Relaxed structures: Pm-3m LaSn3(111) on Fm-3m Cu(111)

1 cell of LaSn3(111) on 7 of Cu(111), with [01-1] along [2-31]; the film is strained by −1.2% and −1.2% in the plane and +1.1% along its normal. The learned potential PET-MAD placed the film on the substrate, for up to three pairs of terminations. DFT then relaxed up to 6 Å on each side of the interface, with the rest of the substrate held and the rest of the film rigid, and the same atoms of each slab alone.

The interface (42 Cu, 5 La and 15 Sn atoms), relaxed in r2SCAN+rVV10:
62
Lattice="-1.262 6.5574 0 -5.0479 -4.3716 0 0 0 38.4" pbc="T T F"
Cu -5.047 -1.462 7.386
Cu -2.523 -1.462 7.386
Cu -3.785 0.724 7.386
Cu -1.261 0.724 7.386
Cu -5.047 2.91 7.386
Cu -2.523 2.91 7.386
Cu -1.261 5.095 7.386
Cu -5.048 -2.92 9.414
Cu -3.786 -0.734 9.414
Cu -1.262 -0.734 9.414
Cu -5.048 1.452 9.414
Cu -2.524 1.452 9.414
Cu -3.786 3.638 9.414
Cu -1.262 3.638 9.414
Cu -3.781 -2.184 11.446
Cu -5.043 0.002 11.446
Cu -2.519 0.002 11.446
Cu -6.305 2.188 11.446
Cu -3.781 2.188 11.446
Cu -1.257 2.188 11.446
Cu -2.519 4.374 11.446
Cu -5.048 -1.448 13.497
Cu -2.518 -1.449 13.496
Cu -3.785 0.747 13.498
Cu -1.272 0.729 13.494
Cu -5.046 2.917 13.495
Cu -2.51 2.916 13.494
Cu -1.26 5.107 13.517
Cu -5.062 -2.93 15.508
Cu -3.78 -0.698 15.512
Cu -3.75 3.634 15.506
Cu -1.258 -0.724 15.575
Cu -5.038 1.461 15.575
Cu -2.512 1.459 15.579
Cu -1.25 3.639 15.578
Cu -3.775 -2.18 17.41
Cu -5.05 -0.029 17.643
Cu -2.565 -0.008 17.649
Cu -6.261 2.198 17.63
Cu -3.763 2.246 17.625
Cu -1.209 2.155 17.647
Cu -2.541 4.409 17.622
Sn -1.242 0.116 19.947
Sn -4.355 1.144 19.932
Sn -1.825 3.349 19.928
La -3.716 -2.128 20.248
La -1.191 5.15 22.84
Sn -3.082 -0.313 22.906
Sn -0.58 1.868 22.905
Sn -3.714 2.963 22.915
Sn -4.987 -0.702 25.629
La -2.463 1.484 25.629
Sn -5.618 2.576 25.629
Sn -3.094 4.762 25.629
La -3.729 -2.163 28.308
Sn -1.255 0.083 28.413
Sn -4.3 1.13 28.403
Sn -1.862 3.236 28.413
La -1.205 5.126 30.98
Sn -3.055 -0.203 31.173
Sn -0.725 1.819 31.162
Sn -3.641 2.841 31.167

The strained slab of Pm-3m LaSn3(111) alone (5 La and 15 Sn atoms), relaxed in r2SCAN+rVV10:
20
Lattice="-1.262 6.5574 0 -5.0479 -4.3716 0 0 0 25.6" pbc="T T F"
Sn -1.251 0.178 7.241
Sn -4.221 1.207 7.241
Sn -1.847 3.261 7.199
La -3.696 -2.084 7.404
Sn -3.06 -0.25 9.989
Sn -0.6 1.877 9.977
Sn -3.675 2.942 9.976
La -1.184 5.16 10.088
Sn -4.968 -0.665 12.8
La -2.443 1.521 12.8
Sn -5.598 2.614 12.8
Sn -3.075 4.8 12.8
La -3.709 -2.125 15.478
Sn -1.235 0.121 15.584
Sn -4.28 1.167 15.574
Sn -1.842 3.274 15.583
La -1.185 5.164 18.151
Sn -3.035 -0.166 18.344
Sn -0.705 1.857 18.333
Sn -3.621 2.879 18.338
